Relaxed structures: F-43m ZnS(100) on I4/mmm Ca4Sb2O(001)

8 cells of ZnS(100) on 5 of Ca4Sb2O(001), with [001] along [2-10]; the film is strained by −2.6% and −2.6% in the plane and +3.1% along its normal. The learned potential PET-MAD placed the film on the substrate, for up to three pairs of terminations. DFT then relaxed up to 6 Å on each side of the interface, with the rest of the substrate held and the rest of the film rigid, and the same atoms of each slab alone.

The strained slab of F-43m ZnS(100) alone (56 S and 56 Zn atoms), relaxed in r2SCAN+rVV10:
112
Lattice="4.679 9.358 0 -9.358 4.679 0 0 0 30.24" pbc="T T F"
Zn 0.903 3.716 6.533
Zn -3.777 6.056 6.533
Zn 3.242 8.396 6.533
Zn -1.437 10.736 6.533
S -1.086 3.054 6.766
S -5.765 5.392 6.766
S -1.788 6.718 6.763
S 1.254 7.732 6.767
S -6.467 9.059 6.763
S -3.425 10.071 6.766
S 0.552 11.398 6.762
S -4.127 13.738 6.763
Zn -0.266 1.378 8.195
Zn -4.945 3.716 8.195
Zn -1.436 4.887 8.194
Zn 2.074 6.056 8.195
Zn -6.115 7.227 8.193
Zn -2.606 8.395 8.195
Zn 0.903 9.567 8.193
Zn -3.776 11.906 8.193
S -3.195 4.317 9.589
S 0.324 5.456 9.588
S -7.873 6.655 9.588
S -4.355 7.795 9.588
S -0.856 8.996 9.589
S 2.663 10.135 9.588
S -5.535 11.335 9.589
S -2.017 12.475 9.588
Zn -2.602 2.547 10.961
Zn 0.907 3.718 10.981
Zn -7.281 4.887 10.961
Zn -3.772 6.057 10.982
Zn -0.262 7.226 10.96
Zn 3.246 8.397 10.982
Zn -4.941 9.565 10.961
Zn -1.433 10.737 10.982
S -0.848 3.132 12.353
S -5.527 5.472 12.353
S -2.017 6.642 12.353
S 1.492 7.811 12.353
S -6.696 8.981 12.353
S -3.187 10.151 12.353
S 0.322 11.321 12.353
S -4.357 13.66 12.353
Zn -0.263 1.378 13.738
Zn -4.942 3.717 13.738
Zn -1.432 4.887 13.738
Zn 2.077 6.057 13.738
Zn -6.112 7.227 13.738
Zn -2.602 8.396 13.738
Zn 0.907 9.566 13.738
Zn -3.772 11.905 13.738
S -3.187 4.302 15.122
S 0.322 5.472 15.122
S -7.866 6.642 15.122
S -4.357 7.811 15.122
S -0.848 8.981 15.122
S 2.662 10.151 15.122
S -5.527 11.321 15.122
S -2.017 12.49 15.122
Zn -2.602 2.548 16.507
Zn 0.907 3.717 16.507
Zn -7.281 4.887 16.507
Zn -3.772 6.057 16.507
Zn -0.263 7.227 16.507
Zn 3.246 8.396 16.507
Zn -4.942 9.566 16.507
Zn -1.432 10.736 16.507
S -0.848 3.132 17.892
S -5.527 5.472 17.892
S -2.017 6.642 17.892
S 1.492 7.811 17.892
S -6.696 8.981 17.892
S -3.187 10.151 17.892
S 0.322 11.321 17.892
S -4.357 13.66 17.892
Zn -0.262 1.378 19.255
Zn -4.941 3.717 19.255
Zn -1.431 4.887 19.276
Zn 2.078 6.057 19.255
Zn -6.11 7.227 19.276
Zn -2.601 8.396 19.255
Zn 0.909 9.566 19.276
Zn -3.771 11.906 19.276
S -3.201 4.295 20.654
S 0.338 5.475 20.654
S -7.88 6.635 20.654
S -4.341 7.815 20.654
S -0.861 8.975 20.654
S 2.678 10.154 20.654
S -5.54 11.314 20.654
S -2.001 12.494 20.654
Zn -2.601 2.546 22.045
Zn 0.909 3.715 22.045
Zn -7.28 4.885 22.045
Zn -3.77 6.054 22.045
Zn -0.262 7.225 22.045
Zn 3.248 8.394 22.045
Zn -4.941 9.564 22.045
Zn -1.431 10.733 22.045
S -0.927 3.369 23.476
S -5.606 5.708 23.476
S -1.94 6.411 23.477
S 1.413 8.048 23.476
S -6.619 8.751 23.477
S -3.266 10.387 23.476
S 0.4 11.09 23.477
S -4.279 13.43 23.477
Zn -0.267 1.381 23.708
Zn -4.946 3.72 23.708
Zn 2.073 6.059 23.708
Zn -2.606 8.399 23.708

The interface (60 Ca, 15 O, 56 S, 30 Sb and 56 Zn atoms), relaxed in r2SCAN+rVV10:
217
Lattice="4.679 9.358 0 -9.358 4.679 0 0 0 57.6" pbc="T T F"
Ca 0 0 6.791
Ca -4.679 4.679 6.791
Ca 0 4.679 6.791
Ca -4.679 9.357 6.791
Ca 0 9.357 6.791
Sb -2.343 2.341 7.027
Sb -7.022 7.02 7.027
Sb -2.343 7.02 7.027
Sb 2.336 7.02 7.027
Sb -2.343 11.699 7.027
Ca -4.678 2.338 9.318
Ca 0.001 2.338 9.318
Ca -7.02 4.676 9.317
O -4.679 4.677 9.26
Ca -2.341 4.676 9.317
O 0 4.677 9.26
Ca 2.338 4.676 9.317
Ca -4.678 7.017 9.318
Ca 0.001 7.017 9.318
O -4.679 9.356 9.26
Ca -2.341 9.355 9.317
O 0 9.356 9.26
Ca 2.338 9.355 9.317
O 4.679 9.356 9.26
Ca -4.678 11.696 9.318
Sb -2.34 2.34 11.584
Sb -7.018 7.019 11.584
Sb -2.339 7.019 11.584
Sb 2.34 7.019 11.584
Sb -2.34 11.697 11.584
Ca 0 0 12.007
Ca -4.679 4.679 12.007
Ca 0 4.679 12.007
Ca -4.679 9.358 12.007
Ca 0 9.358 12.007
Ca -2.34 2.34 14.761
Ca -7.018 7.019 14.761
Ca -2.339 7.019 14.761
Ca 2.34 7.019 14.761
Ca -2.34 11.697 14.761
Sb 0 0 15.183
Sb -4.679 4.679 15.183
Sb 0 4.679 15.183
Sb -4.679 9.358 15.183
Sb 0 9.358 15.183
Ca -4.679 2.339 17.447
O -2.34 2.34 17.447
Ca 0 2.34 17.447
Ca -7.018 4.679 17.447
Ca -2.34 4.679 17.447
Ca 2.339 4.679 17.447
O -7.018 7.019 17.447
Ca -4.679 7.019 17.447
O -2.339 7.019 17.447
Ca 0 7.018 17.447
O 2.34 7.019 17.447
Ca -2.34 9.358 17.447
Ca 2.339 9.358 17.447
Ca -4.679 11.697 17.447
O -2.34 11.697 17.447
Sb 0 0 19.711
Sb -4.679 4.679 19.711
Sb 0 4.679 19.711
Sb -4.679 9.358 19.711
Sb 0 9.358 19.711
Ca -2.34 2.34 20.133
Ca -7.018 7.019 20.133
Ca -2.339 7.019 20.133
Ca 2.34 7.019 20.133
Ca -2.34 11.697 20.133
Ca 0 0 22.887
Ca -4.679 4.679 22.887
Ca 0 4.679 22.887
Ca -4.679 9.358 22.887
Ca 0 9.358 22.887
Sb -2.34 2.34 23.309
Sb -7.018 7.019 23.309
Sb -2.339 7.019 23.309
Sb 2.34 7.019 23.309
Sb -2.34 11.697 23.309
O -0.002 4.695 25.461
O -4.697 9.358 25.492
O 0.012 9.356 25.495
Ca -0.004 2.347 25.582
Ca -7.039 4.661 25.572
Ca -2.315 4.694 25.564
Ca 2.318 4.681 25.589
Ca -4.695 7.043 25.562
Ca 0.003 7.029 25.593
Ca -2.341 9.358 25.572
Ca 2.341 9.351 25.602
Ca -4.692 11.671 25.605
Ca 0.014 11.673 25.569
O -4.686 14.014 25.613
O -4.679 4.677 25.66
Sb -2.304 2.379 27.824
Sb -7.053 6.985 27.802
Sb -2.363 7.078 27.843
Sb -2.322 11.638 27.853
Sb 2.316 6.994 27.962
Ca -4.675 4.68 28.074
Ca -4.656 13.996 28.27
Ca -0.048 4.723 28.419
Ca -4.728 9.295 28.372
Ca 0.015 9.412 28.372
S -6.088 8.332 30.948
S -1.417 5.481 30.969
S 1.1 10.403 30.98
S -3.625 13.182 30.968
Zn -1.756 7.066 32.463
Zn -3.289 11.618 32.474
Zn -4.144 2.439 32.574
Zn -8.915 5.086 32.648
Zn -5.601 6.923 32.561
Zn 1.465 9.02 32.634
Zn -6.513 9.712 32.59
Zn -0.826 4.231 32.669
S -3.664 7.006 33.827
S -1.39 11.693 33.839
S -7.171 5.902 33.932
S -0.236 8.116 33.884
S -4.823 10.588 33.889
S -2.572 3.444 33.954
S 1.015 4.678 33.97
S 3.303 9.349 33.988
Zn -4.227 8.775 35.244
Zn -6.581 4.098 35.275
Zn -3.158 5.258 35.282
Zn 0.395 6.431 35.345
Zn -0.833 9.921 35.252
Zn -1.958 1.744 35.38
Zn -7.775 7.602 35.367
Zn -5.448 12.266 35.355
S -0.185 2.334 36.718
S -4.87 4.672 36.703
S -1.388 5.832 36.687
S 2.149 7.011 36.717
S -5.982 8.199 36.685
S -2.531 9.349 36.694
S 0.924 10.499 36.688
S -3.665 12.871 36.689
Zn -4.283 2.917 38.081
Zn -0.774 4.087 38.081
Zn -8.962 5.256 38.081
Zn -5.453 6.426 38.081
Zn -1.944 7.596 38.081
Zn 1.565 8.766 38.081
Zn -6.623 9.935 38.081
Zn -3.114 11.105 38.081
S -2.529 3.502 39.466
S 0.981 4.671 39.466
S -7.208 5.841 39.466
S -3.698 7.011 39.466
S -0.189 8.181 39.466
S 3.32 9.351 39.466
S -4.868 10.52 39.466
S -1.359 11.69 39.466
Zn -1.944 1.747 40.851
Zn -6.623 4.087 40.851
Zn -3.114 5.256 40.851
Zn 0.396 6.426 40.851
Zn -7.793 7.596 40.851
Zn -4.283 8.766 40.851
Zn -0.774 9.935 40.851
Zn -5.453 12.275 40.851
S -0.189 2.332 42.236
S -4.868 4.671 42.236
S -1.359 5.841 42.236
S 2.15 7.011 42.236
S -6.038 8.181 42.236
S -2.529 9.351 42.236
S 0.981 10.52 42.236
S -3.698 12.86 42.236
Zn -4.283 2.917 43.621
Zn -0.774 4.087 43.621
Zn -8.962 5.256 43.621
Zn -5.453 6.426 43.621
Zn -1.944 7.596 43.621
Zn 1.565 8.766 43.621
Zn -6.623 9.935 43.621
Zn -3.114 11.105 43.621
S -2.53 3.501 45.012
S 0.98 4.671 44.992
S -7.208 5.84 45.012
S -3.698 7.01 44.992
S -0.19 8.18 45.012
S 3.32 9.35 44.992
S -4.869 10.519 45.012
S -1.359 11.689 44.992
Zn -1.938 1.724 46.386
Zn -6.617 4.063 46.386
Zn -3.121 5.276 46.383
Zn 0.402 6.403 46.386
Zn -7.8 7.615 46.383
Zn -4.277 8.742 46.386
Zn -0.782 9.955 46.383
Zn -5.461 12.294 46.383
S -0.189 2.33 47.779
S -4.868 4.669 47.779
S -1.361 5.84 47.779
S 2.151 7.009 47.779
S -6.04 8.18 47.779
S -2.528 9.348 47.779
S 0.979 10.519 47.779
S -3.7 12.859 47.779
Zn -3.879 3.05 49.098
Zn -1.183 3.949 49.09
Zn -8.558 5.389 49.098
Zn -5.862 6.288 49.09
Zn -1.54 7.729 49.098
Zn 1.157 8.628 49.09
Zn -6.219 10.068 49.098
Zn -3.522 10.967 49.09
S -2.522 3.497 50.724
S -7.201 5.837 50.724
S -0.183 8.176 50.724
S -4.862 10.515 50.724

The strained slab of F-43m ZnS(100) alone (56 S and 56 Zn atoms), relaxed in r2SCAN+rVV10:
112
Lattice="4.679 9.358 0 -9.358 4.679 0 0 0 33.6" pbc="T T F"
S -1.379 5.833 6.905
S -6.058 8.173 6.905
S 0.96 10.513 6.905
S -3.719 12.852 6.905
Zn -4.162 2.499 8.546
Zn -0.927 4.492 8.546
Zn -8.84 4.839 8.546
Zn -5.605 6.832 8.546
Zn -1.822 7.178 8.546
Zn 1.413 9.171 8.546
Zn -6.501 9.518 8.546
Zn -3.266 11.51 8.546
S -2.545 3.496 9.87
S 0.965 4.666 9.87
S -7.223 5.835 9.87
S -3.714 7.006 9.871
S -0.205 8.175 9.87
S 3.305 9.345 9.87
S -4.884 10.514 9.87
S -1.375 11.685 9.87
Zn -1.937 1.749 11.265
Zn -6.616 4.089 11.265
Zn -3.149 5.244 11.265
Zn 0.403 6.428 11.265
Zn -7.828 7.584 11.265
Zn -4.276 8.768 11.265
Zn -0.81 9.923 11.265
Zn -5.489 12.262 11.265
S -1.373 5.835 12.638
S -6.052 8.175 12.638
S 0.967 10.514 12.637
S -3.712 12.854 12.638
S -0.203 2.326 12.658
S -4.882 4.666 12.658
S 2.136 7.005 12.658
S -2.542 9.345 12.658
Zn -4.295 2.912 14.03
Zn -0.785 4.082 14.03
Zn -8.973 5.252 14.03
Zn -5.464 6.421 14.03
Zn -1.955 7.591 14.03
Zn 1.554 8.761 14.03
Zn -6.634 9.931 14.03
Zn -3.125 11.1 14.03
S -2.54 3.497 15.415
S 0.969 4.667 15.415
S -7.219 5.836 15.415
S -3.71 7.006 15.415
S -0.2 8.176 15.415
S 3.309 9.346 15.415
S -4.879 10.515 15.415
S -1.37 11.685 15.415
Zn -1.955 1.742 16.8
Zn -6.634 4.082 16.8
Zn -3.125 5.252 16.8
Zn 0.385 6.421 16.8
Zn -7.804 7.591 16.8
Zn -4.294 8.761 16.8
Zn -0.785 9.931 16.8
Zn -5.464 12.27 16.8
S -0.2 2.327 18.184
S -4.879 4.667 18.184
S -1.37 5.836 18.184
S 2.139 7.006 18.184
S -6.049 8.176 18.184
S -2.54 9.346 18.184
S 0.969 10.515 18.184
S -3.71 12.855 18.184
Zn -4.295 2.912 19.569
Zn -0.785 4.082 19.569
Zn -8.973 5.252 19.569
Zn -5.464 6.421 19.569
Zn -1.955 7.591 19.569
Zn 1.554 8.761 19.569
Zn -6.634 9.931 19.569
Zn -3.125 11.1 19.569
S 0.969 4.666 20.941
S -3.71 7.005 20.941
S 3.309 9.345 20.941
S -1.37 11.684 20.941
S -2.541 3.496 20.96
S -7.22 5.836 20.96
S -0.201 8.175 20.96
S -4.88 10.514 20.96
Zn -1.949 1.719 22.334
Zn -6.628 4.059 22.334
Zn -3.132 5.271 22.332
Zn 0.391 6.398 22.334
Zn -7.811 7.61 22.332
Zn -4.288 8.738 22.334
Zn -0.793 9.95 22.332
Zn -5.472 12.289 22.332
S -0.2 2.325 23.727
S -4.879 4.664 23.727
S -1.372 5.835 23.727
S 2.14 7.004 23.727
S -6.051 8.175 23.727
S -2.539 9.343 23.727
S 0.968 10.514 23.727
S -3.711 12.854 23.727
Zn -3.89 3.045 25.047
Zn -1.194 3.944 25.038
Zn -8.569 5.384 25.047
Zn -5.873 6.284 25.038
Zn -1.551 7.724 25.047
Zn 1.146 8.623 25.038
Zn -6.23 10.063 25.047
Zn -3.533 10.963 25.038
S -2.533 3.492 26.673
S -7.212 5.832 26.673
S -0.194 8.171 26.673
S -4.873 10.511 26.673
